Crystal record: Sr3BiO (Pm-3m)

This crystal was derived from Sr3InO (Pm-3m; itself a constructed crystal) by replacing In by Bi.

The geometry is from r2SCAN (VASP, 520 eV cutoff) under symmetry constraints. Values from the hybrid HSE06 (VASP) follow a separate relaxation.

Computing times, on virtual CPUs of a shared Intel Xeon server
Method | k-points | One run
r2SCAN (VASP) | 8×8×8 | 2.4 min on 1 CPU
HSE06 (VASP) | 6×6×6 | 4.5 min on 16 CPUs
HSEsol (VASP) | 6×6×6 | 5.4 min on 16 CPUs
One run is the wall time to compute the 5-atom cell from scratch, at fixed geometry with those k-points, plus any analysis of its bands, orbitals and charges, which differs between methods. HSE06 (VASP) takes its exact exchange from every second k-point along each axis. HSEsol (VASP) takes its exact exchange from every second k-point along each axis.

r2SCAN: This metal's shear constants change too much with the k-mesh or smearing to give. The thermal expansion is from quasi-harmonic theory to first order, for the perfect crystal. Against 74 measured crystals, r2SCAN's mean coefficient was typically 10% off, and one time in ten 30% or more. PBEsol's was no worse, at 9% and 21%. The phonons were computed in supercells, with k-meshes of their own and a smearing of 0.3 eV. The learned potential's expansion is only a rough guide: typically 10% off PBEsol's, and at times a third or more. A metal's electrons add a small part, which the learned potential leaves out. The heat capacity is that of harmonic phonons and any free electrons at the static lattice, with the work of expansion. Against 65 measured crystals, the heat capacity in r2SCAN or PBEsol was typically 1.5% off, and one time in ten 5% or more. HSE06 tends to make a metal's bands too wide and its moments too large, so a GGA is often nearer to measurement.

The crystal is cubic (Pm-3m). Its primitive cell in POSCAR format:
Sr3BiO
1.0
5.1781 0 0
0 5.1781 0
0 0 5.1781
O Sr Bi
1 3 1
Direct
0.5 0.5 0.5
0 0.5 0.5
0.5 0 0.5
0.5 0.5 0
0 0 0

At 0 K, r2SCAN finds no imaginary vibration at the zone centre.

Method | Formation energy (eV/atom) | Volume per atom (Å³) | Mean linear thermal expansion coefficient at 300 K (10⁻⁶/K) | Heat capacity at constant pressure at 300 K (J/(K·mol of atoms))
r2SCAN | −1.667 | 27.77 | 21.0 | 25.1
HSE06 | −1.532 | 27.83 | n/a | n/a

It has no band gap in r2SCAN, and the states at the Fermi level are mainly Sr d. It has none in HSE06 or HSEsol either. The machine-learned potential PET-OMAD-S disagrees on the mean linear thermal expansion coefficient at 300 K, giving 28.1 × 10⁻⁶/K. Local-orbital LDA in the program SIESTA disagrees on the volume per atom, giving 25.63 Å³.